Relaxed structures: amorphous Ge50Se35Te15

A learned potential made each cell by melting and quenching, and DFT then relaxed it at 0 K.

A cell of the glass, with its volume free (Ge50Se35Te15), relaxed in r2SCAN+rVV10:
100
Lattice="13.9687 0 0 0 13.9687 0 0 0 13.9687" pbc="T T T"
Ge 9.853 0.774 0.097
Se 3.174 13.141 0.066
Te 9.304 8.83 0.276
Te 0.174 10.409 0.372
Se 10.249 12.366 0.392
Se 12.9 6.917 0.519
Se 5.244 8.059 0.544
Ge 8.176 5.125 0.55
Te 2.465 2.684 1.021
Se 7.773 1.19 1.186
Te 12.375 3.797 1.168
Ge 1.248 6.618 1.346
Ge 1.397 0.194 1.494
Ge 11.897 1.211 1.459
Ge 2.242 9.037 1.538
Te 5.985 4.171 1.691
Ge 5.591 6.632 2.433
Ge 9.695 5.895 2.531
Ge 0.693 4.367 2.575
Ge 12 7.109 2.755
Te 11.876 9.696 3.253
Ge 4.787 1.678 3.363
Te 7.874 7.656 3.446
Te 12.549 13.721 3.617
Se 9.755 3.791 3.73
Te 8.617 12.368 3.705
Se 1.475 9.712 3.801
Se 3.765 6.539 4
Te 3.402 13.167 3.994
Ge 0.167 1.964 4.277
Se 5.423 10.005 4.27
Ge 10.06 0.642 4.436
Te 13.556 6.041 4.502
Ge 9.531 9.892 4.563
Ge 3.423 8.805 4.747
Se 3.456 3.047 5.01
Te 6.837 1.502 5.275
Ge 2.2 1.044 5.476
Ge 4.85 11.8 5.805
Ge 7.091 12.926 5.819
Ge 9.421 4.488 5.996
Se 7.043 5.013 6.027
Se 12.862 2.883 6.127
Se 10.365 6.623 6.329
Ge 8.005 7.425 6.415
Ge 12.65 9.702 6.451
Se 10.328 10.327 6.774
Se 13.555 12.248 6.805
Ge 10.107 0.362 6.988
Se 2.854 8.825 7.095
Ge 5.427 2.433 7.497
Ge 9.716 2.742 7.794
Se 2.651 5.352 7.829
Te 6.603 9.828 7.827
Ge 2.449 0.328 7.863
Se 8.283 13.068 7.883
Ge 4.558 6.898 7.982
Ge 4.071 10.8 8.051
Ge 12.185 13.667 8.211
Ge 13.298 1.875 8.265
Ge 1.552 11.973 8.341
Se 4.821 0.064 8.413
Ge 6.453 5.005 8.488
Se 12.968 5.319 8.457
Se 7.622 2.757 8.964
Se 12.084 9.359 9.107
Ge 1.578 2.226 9.155
Ge 11.683 3.422 9.247
Se 8.208 6.58 9.273
Ge 12.555 7.139 9.862
Ge 2.413 4.422 10.005
Ge 6.852 9.951 10.362
Se 4.448 7.238 10.459
Se 12.211 12.957 10.523
Se 0.743 7.732 10.703
Ge 0.669 12.613 10.677
Se 4.555 3.563 10.789
Te 9.24 10.977 10.799
Ge 6.758 7.571 10.933
Ge 4.913 13.864 10.994
Se 1.499 1.015 11.247
Ge 13.487 9.921 11.192
Se 7.262 0.201 11.398
Se 10.897 6.85 11.533
Ge 9.917 1.683 11.631
Se 11.774 3.38 11.638
Ge 5.217 11.401 11.568
Se 3.258 10.031 11.809
Ge 0.844 5.376 11.89
Ge 11.043 9.173 12.118
Te 8.174 3.778 12.207
Ge 3.871 1.855 12.42
Ge 1.804 11.673 12.786
Ge 0.152 2.808 13.039
Ge 6.542 1.798 13.122
Ge 8.482 11.201 13.312
Se 2.598 5.964 13.409
Ge 7.239 7.232 13.426
Se 13.434 0.404 13.724
Se 6.21 11.503 13.813

A cell of the glass, with its volume free (Ge50Se35Te15), relaxed in r2SCAN+rVV10:
100
Lattice="13.9913 0 0 0 13.9913 0 0 0 13.9913" pbc="T T T"
Se 10.068 5.07 0.026
Se 10.848 8.466 0.34
Ge 13.65 11.536 0.349
Se 13.458 13.912 0.436
Ge 3.602 6.969 0.464
Te 9.53 1.231 1.049
Ge 12.083 6.162 0.956
Se 5.681 12.026 1.035
Se 2.963 4.485 1.356
Se 12.905 3.078 1.547
Te 1.346 8.314 1.525
Se 2.741 0.819 1.576
Ge 3.45 12.434 1.727
Ge 12.13 10.01 1.837
Se 5.993 2.247 1.937
Ge 7.236 5.986 1.905
Ge 9.139 7.805 2.067
Se 10.39 11.607 2.454
Ge 0.369 0.635 2.652
Te 5.193 7.483 2.678
Ge 11.646 1.323 2.952
Ge 7.7 3.66 3.175
Ge 8.645 10.025 3.163
Ge 6.375 11.137 3.227
Ge 3.996 2.084 3.399
Se 10.875 6.652 3.367
Se 0.567 12.169 3.679
Ge 3.333 4.657 3.777
Ge 0.726 7.35 3.802
Ge 12.432 8.47 3.858
Ge 2.994 11.808 4.071
Te 0.518 4.701 4.155
Te 7.261 13.419 4.248
Ge 4.483 9.657 4.424
Se 10.681 2.86 4.648
Ge 3.777 0.077 4.966
Se 6.294 3.587 5.266
Se 7.787 6.768 5.265
Ge 9.325 10.354 5.531
Se 1.662 1.151 5.733
Te 2.165 7.866 5.848
Se 11.709 9.833 5.761
Ge 0.334 13.199 5.88
Ge 5.504 5.862 6.121
Ge 8.81 12.731 6.358
Se 12.025 13.516 6.376
Ge 8.545 4.475 6.543
Ge 11.522 1.877 6.64
Ge 0.631 5.682 6.718
Te 11.198 6.052 6.818
Ge 8.159 8.558 6.816
Te 5.682 9.658 7.028
Se 1.075 11.328 7.162
Ge 4.584 13.459 7.195
Ge 6.641 12.136 7.534
Se 13.359 2.954 7.696
Te 2.874 4.288 7.759
Te 9.463 1.865 8.234
Ge 11.173 8.479 8.174
Se 5.045 1.473 8.476
Ge 2.611 12.602 8.458
Te 6.74 5.143 8.622
Ge 11.997 4.639 8.832
Se 13.538 8.452 8.838
Ge 8.112 7.326 9.007
Se 1.295 0.412 9.295
Se 3.211 7.896 9.321
Se 10.325 11.318 9.339
Ge 2.105 5.799 9.744
Ge 13.653 6.271 9.811
Ge 2.879 2.231 9.925
Ge 12.499 12.483 9.94
Se 6.572 12.181 9.991
Ge 9.994 3.784 10.112
Se 6.843 8.849 10.368
Se 3.215 11.33 10.426
Ge 8.946 13.699 10.535
Ge 5.809 0.399 10.551
Te 10.115 6.997 10.639
Ge 5.018 7.128 11.175
Ge 2.119 9.113 11.314
Se 0.173 2.891 11.426
Se 7.513 1.691 11.477
Ge 11.791 2.604 11.511
Se 11.376 0.21 11.559
Ge 9.879 10.485 11.595
Ge 1.768 13.014 11.729
Se 2.931 5.024 11.84
Te 12.638 10.574 12.025
Se 13.448 6.69 12.142
Te 3.952 0.547 12.346
Ge 8.497 8.449 12.276
Se 4.255 8.971 12.658
Se 8.601 12.198 12.737
Ge 0.662 4.719 13.107
Te 6.537 5.561 13.403
Ge 11.174 2.959 13.908
Ge 10.711 13.002 13.929
Ge 4.824 3.475 13.957
Se 2.102 11.288 13.984

A cell of the glass, with its volume free (Ge50Se35Te15), relaxed in r2SCAN+rVV10:
100
Lattice="14.0479 0 0 0 14.0479 0 0 0 14.0479" pbc="T T T"
Se 4.323 6.045 0.138
Te 7.549 3.582 0.175
Ge 7.157 12.86 0.394
Te 8.206 7.801 0.498
Se 1.782 12.569 0.743
Te 11.3 1.707 1.036
Se 4.49 0.955 1.112
Se 5.547 11.304 1.29
Se 2.344 8.87 1.353
Ge 5.284 4.282 1.79
Ge 10.474 13.405 1.939
Te 1.051 2.529 1.993
Ge 4.239 7.524 2.113
Ge 2.434 0.308 2.225
Te 12.833 10.295 2.264
Ge 9.47 4.467 2.416
Se 8.135 13.606 2.419
Ge 6.651 8.377 2.714
Te 12.06 6.106 3.105
Ge 12.802 1.818 3.214
Ge 1.09 9.352 3.307
Te 7.023 5.744 3.435
Se 3.107 5.972 3.601
Se 13.644 13.629 3.667
Ge 11.587 8.575 3.886
Se 9.261 8.853 3.957
Ge 11.659 12.281 4.002
Se 9.223 2.905 4.23
Te 4.393 2.712 4.371
Ge 3.007 13.342 4.44
Se 2.022 11.136 4.72
Se 5.352 13.113 4.876
Ge 13.897 5.668 5.042
Ge 1.693 3.787 5.06
Ge 8.372 10.962 5.108
Ge 11.4 2.807 5.311
Ge 1.012 7.855 5.389
Se 4.77 8.369 5.522
Ge 4.663 5.369 5.587
Ge 5.295 1.132 6.158
Te 12.817 9.189 6.168
Se 10.875 0.384 6.343
Se 0.441 1.992 6.399
Ge 2.009 0.18 6.549
Ge 6.41 9.823 6.51
Ge 2.794 9.392 6.616
Ge 8.42 13.742 6.7
Se 7.361 1.976 6.947
Te 9.173 6.674 6.947
Se 2.409 5.139 7.066
Se 12.717 5.261 7.099
Te 9.586 10.734 7.539
Se 0.87 12.567 7.783
Ge 11.65 7.266 7.93
Se 3.813 0.921 8.001
Ge 7.99 8.713 8.113
Te 5.049 11.125 8.307
Ge 11.976 0.62 8.523
Se 6.002 4.889 8.627
Ge 1.714 3.164 8.683
Ge 8.481 4.661 8.838
Ge 3.719 8.867 9.018
Ge 12.027 10.252 9.128
Se 7.756 13.511 9.209
Ge 0.331 0.437 9.251
Se 11.233 2.665 9.508
Ge 7.847 1.904 9.766
Ge 13.367 3.821 9.83
Ge 11.466 12.664 9.877
Se 0.519 7.185 10.153
Ge 12.244 6.141 10.341
Ge 8.447 8.27 10.593
Ge 0.1 9.581 10.557
Se 2.413 10.355 10.617
Se 2.912 4.615 10.688
Se 5.059 7.752 10.813
Ge 5.349 4.394 10.904
Se 8.901 5.934 10.987
Se 10.638 9.354 11.042
Ge 9.294 12.972 11.039
Se 5.64 1.782 11.081
Se 13.428 13.189 11.211
Te 2.297 1.001 11.753
Te 5.064 12.325 11.751
Se 9.263 1.124 12.071
Se 13.717 3.329 12.313
Ge 3.275 8.508 12.344
Ge 7.382 9.35 12.628
Ge 2.183 3.539 12.822
Ge 6.586 5.867 12.79
Se 12.131 6.231 12.835
Ge 0.634 6.996 12.779
Ge 8.553 11.548 12.889
Se 13.877 9.453 13.006
Ge 7.013 1.192 13.108
Ge 13.928 0.943 13.219
Ge 5.1 10.136 13.233
Ge 11.486 8.603 13.378
Ge 3.527 13.577 13.467
Te 10.918 11.851 13.886

A cell of the glass, with its volume free (Ge50Se35Te15), relaxed in r2SCAN+rVV10:
100
Lattice="14.0402 0 0 0 14.0402 0 0 0 14.0402" pbc="T T T"
Ge 5.071 11.037 0.219
Ge 6.601 0.176 0.262
Ge 1.632 0.829 0.859
Ge 11.815 9.454 0.921
Se 0.973 3.307 1.003
Se 10.046 7.505 1.089
Ge 8.159 3.373 1.235
Se 7.152 5.559 1.333
Se 7.17 12.038 1.322
Te 0.208 7.75 1.648
Ge 12.12 6.013 1.815
Ge 6.238 1.95 2.067
Se 3.405 11.067 2.092
Se 10.586 13.392 2.133
Se 6.273 8.641 2.179
Ge 3.752 1.287 2.28
Ge 11.936 3.328 2.316
Se 3.471 6.029 2.358
Se 0.457 0.05 2.923
Ge 8.602 8.313 2.87
Ge 12.231 0.871 3.021
Se 9.618 3.743 3.099
Ge 5.323 4.465 3.115
Ge 1.605 4.495 3.173
Ge 4.096 13.071 3.293
Se 9.787 10.267 3.465
Ge 6.506 12.506 3.651
Ge 5.195 10.004 3.963
Te 7.448 0.871 4.155
Se 12.036 6.683 4.241
Ge 0.512 6.83 4.196
Te 3.34 2.795 4.431
Se 2.989 8.74 4.735
Te 13.687 10.607 4.919
Ge 7.92 7.227 5.001
Ge 8.209 11.165 5.016
Ge 5.835 5.869 5.205
Ge 11.652 0.629 5.446
Ge 3.013 12.813 5.53
Ge 11.276 4.812 5.754
Te 13.868 2.289 5.874
Se 7.084 9.248 6.031
Ge 1.957 10.608 6.042
Ge 9.663 12.912 6.052
Ge 3.998 7.192 6.422
Ge 12.784 12.586 6.429
Se 9.594 6.554 6.625
Ge 9.868 2.154 6.654
Ge 1.651 0.544 6.76
Se 6.447 4.189 6.777
Te 5.325 12.402 6.832
Se 2.359 5.618 7.045
Ge 0.469 7.247 6.968
Ge 6.104 1.017 7.193
Se 10.959 11.489 7.493
Se 8.474 0.203 7.78
Se 2.964 2.04 8.035
Te 12.68 5.555 8.004
Ge 8.272 5.033 8.128
Se 0.376 13.091 8.139
Se 4.419 8.653 8.297
Ge 2.337 9.783 8.396
Ge 13.762 3.105 8.536
Te 11.203 2.137 9.006
Se 0.526 8.495 9.145
Se 7.041 6.823 9.269
Ge 5.221 12.346 9.493
Se 9.967 9.228 9.683
Se 5.648 0.625 9.904
Ge 3.081 0.835 10.201
Se 6.956 11.009 10.238
Ge 9.072 3.677 10.35
Se 4.355 4.823 10.274
Te 2.825 11.523 10.328
Se 12.433 11.946 10.592
Ge 8.754 7.466 10.747
Se 10.252 5.709 11.203
Ge 6.524 4.473 11.331
Ge 11.162 10.155 11.5
Ge 3.583 2.956 11.586
Ge 12.607 2.896 11.748
Te 0.08 5.155 11.777
Ge 5.284 9.836 11.791
Se 0.205 1.004 11.971
Ge 0.601 9.956 12.126
Te 8.638 0.433 12.52
Se 12.505 8.5 12.639
Ge 13.005 13.112 12.631
Te 7.383 8.351 12.855
Se 5.552 2.811 13.012
Ge 9.257 3.046 13.038
Te 2.851 8.484 12.995
Ge 2.1 4.28 13.088
Ge 6.014 6.001 13.245
Te 4.388 13.411 13.172
Te 9.682 10.96 13.459
Ge 10.762 13.393 13.81
Ge 3.551 6.157 13.905
Se 11.469 2.469 14.036
Se 0.351 11.707 13.956

A cell of the glass, with its volume free (Ge50Se35Te15), relaxed in r2SCAN+rVV10:
100
Lattice="14.0383 0 0 0 14.0383 0 0 0 14.0383" pbc="T T T"
Se 12.351 7.395 0.068
Ge 13.185 13.042 0.764
Ge 10.727 5.528 0.861
Te 1.431 11.491 0.887
Te 10.986 11.429 1.039
Te 7.393 12.888 1.166
Ge 13.998 1.646 1.542
Se 5.231 5.039 1.525
Ge 13.964 5.92 1.469
Ge 3.909 2.829 1.572
Ge 12.719 9.244 1.666
Ge 5.744 10.935 1.729
Ge 3.069 13.619 1.77
Se 9.218 6.939 2.168
Te 8.125 3.102 2.443
Se 1.654 3.748 2.456
Se 12.241 4.596 2.83
Te 6.672 8.9 3.041
Ge 10.722 8.547 3.067
Ge 3.377 6.604 3.242
Se 1.136 0.136 3.303
Te 0.771 7.655 3.435
Ge 4.352 12.114 3.36
Te 11.351 0.946 3.524
Ge 10.052 10.964 3.482
Se 4.687 1.764 3.743
Ge 8.103 12.768 3.703
Ge 8.814 1.126 4.032
Se 2.984 10.436 4.314
Ge 4.488 8.571 4.447
Ge 8.795 4.303 4.653
Ge 2.565 1.486 4.807
Ge 1.693 3.829 4.914
Ge 11.069 5.257 4.884
Te 12.381 11.136 4.854
Se 6.132 12.447 5.008
Se 6.951 5.769 5.133
Se 3.53 5.267 5.285
Ge 11.438 7.666 5.251
Ge 11.537 13.483 5.617
Ge 13.782 7.339 5.848
Se 8.661 2.369 6.138
Se 2.88 13.744 6.417
Se 12.02 3.813 6.534
Te 8.197 9.661 6.531
Ge 5.838 2.832 6.615
Ge 0.079 4.932 6.583
Se 9.411 13.085 6.613
Ge 0.849 9.399 6.743
Ge 0.573 12.594 6.689
Ge 7.617 7.091 6.993
Ge 4.607 8.769 7.024
Se 13 0.38 7.199
Ge 10.577 8.682 7.332
Se 3.376 2.98 7.839
Se 6.062 0.558 7.926
Se 2.508 7.937 7.859
Se 5.012 10.911 8.262
Te 9.676 6.394 8.391
Se 5.706 7.123 8.399
Ge 3.588 0.667 8.741
Se 6.765 4.015 8.87
Ge 10.564 12.88 8.865
Ge 13.91 9.95 8.99
Ge 11.438 10.411 8.985
Ge 0.616 4.752 9.131
Se 0.987 12.124 9.103
Ge 7.216 10.046 9.173
Se 0.393 2.422 9.608
Se 10.402 2.871 9.793
Ge 4.451 4.014 9.808
Ge 6.804 1.781 9.918
Se 12.742 6.081 9.909
Te 8.11 12.396 10.048
Ge 3.447 10.894 10.319
Ge 2.643 5.706 10.455
Ge 2.921 8.321 10.471
Ge 8.261 7.833 10.631
Se 0.6 8.88 11.019
Ge 11.804 0.129 11.136
Ge 11.373 4.58 11.148
Te 10.633 9.265 11.229
Se 4.815 2.111 11.269
Ge 8.725 2.352 11.47
Ge 13.539 1.883 11.783
Se 6.067 5.712 11.812
Se 9.581 5.888 12.147
Se 4.942 11.912 12.111
Se 12.99 12.325 12.425
Ge 1.506 12.566 12.395
Ge 8.988 11.227 12.476
Se 2.347 4.883 12.719
Te 9.895 0.611 12.998
Se 12.713 3.804 12.958
Ge 7.823 4.323 13.017
Se 7.55 9.11 12.98
Te 1.606 1.202 13.347
Ge 4.41 5.872 13.498
Ge 5.417 10.064 13.497
Te 3.441 8.317 13.618

A cell of the glass, with its volume free (Ge50Se35Te15), relaxed in r2SCAN+rVV10:
100
Lattice="13.9414 0 0 0 13.9414 0 0 0 13.9414" pbc="T T T"
Ge 11.972 3.382 0.226
Ge 0.981 12.273 0.213
Te 9.17 0.589 0.304
Ge 2.417 4.442 0.532
Se 2.058 0.69 0.588
Ge 6.201 7.054 0.592
Se 9.652 7.267 0.814
Ge 7.754 10.413 1.261
Ge 3.08 8.21 1.535
Se 12.374 13.054 1.834
Te 13.226 5.179 1.899
Ge 11.845 8.227 1.859
Ge 4.198 13.805 1.991
Ge 13.837 2.275 2.134
Te 4.307 5.758 2.101
Se 9.463 3.766 2.268
Ge 1.901 10.816 2.269
Te 5.495 2.351 2.384
Se 6.858 12.387 2.726
Ge 8.69 0.075 2.841
Ge 8.529 6.086 2.858
Te 9.887 10.081 2.974
Se 13.938 9.72 3.38
Ge 10.655 12.556 3.396
Se 1.982 2.474 3.491
Ge 7.923 2.364 3.566
Te 6.03 8.906 3.664
Se 12.505 1.596 4.132
Se 2.028 12.529 4.091
Ge 11.723 4.245 4.156
Ge 1.798 5.073 4.15
Se 10.51 6.744 4.409
Ge 7.368 10.919 4.824
Se 2.522 7.736 5.045
Ge 0.205 11.387 5.068
Ge 0.54 2.214 5.526
Ge 11.874 12.251 5.572
Se 7.129 5.599 5.668
Se 13.883 4.69 5.81
Se 3.774 4.448 5.859
Se 8.04 0.178 6.091
Se 4.206 0.806 6.121
Ge 7.542 2.682 6.125
Ge 6.101 7.777 6.064
Ge 9.405 5.756 6.257
Ge 0.536 7.906 6.451
Se 11.084 10.185 6.538
Se 9.952 3.455 6.568
Se 5.425 11.06 6.66
Ge 3.809 6.742 6.881
Ge 1.98 0.113 7.086
Se 1.09 10.408 7.105
Te 11.987 0.012 7.543
Ge 7.156 9.534 7.592
Ge 4.277 2.812 7.691
Ge 9.278 10.98 7.942
Ge 5.611 13.332 7.923
Ge 9.427 13.479 7.889
Te 9.957 7.339 8.203
Ge 1.863 7.421 8.643
Se 1.904 2.066 8.809
Ge 7.278 3.344 8.832
Ge 13.212 10.54 8.923
Se 12.737 4.576 8.985
Se 3.332 12.611 8.989
Te 6.098 5.625 9.361
Ge 10.743 5.543 9.888
Ge 6.265 9.306 9.91
Se 2.321 5.432 9.972
Te 3.579 9.151 10.042
Se 0.137 8.508 10.092
Ge 8.834 0.273 10.182
Ge 13.006 2.323 10.154
Se 10.153 10.513 10.167
Ge 2.159 0.2 10.409
Ge 9.102 3.829 10.444
Te 6.5 1.402 10.529
Se 6.394 11.652 10.518
Ge 0.518 12.209 10.761
Se 10.455 1.89 11.092
Ge 13.919 5.715 11.144
Ge 8.67 11.998 11.275
Se 7.516 8.289 11.646
Ge 3.656 6.939 11.655
Se 11.252 6.972 11.702
Ge 6.291 6.176 11.996
Se 13.832 3.339 12.333
Se 2.279 11.443 12.299
Ge 3.371 0.886 12.51
Te 4.156 3.407 12.506
Se 12.999 13.309 12.508
Se 8.341 4.518 12.615
Ge 10.52 5.438 13.426
Te 1.599 6.927 13.433
Te 5.389 13.409 13.47
Te 12.897 9.531 13.609
Ge 6.555 1.979 13.69
Ge 9.154 11.955 13.684
Se 4.772 8.944 13.873
Ge 11.635 11.753 13.86
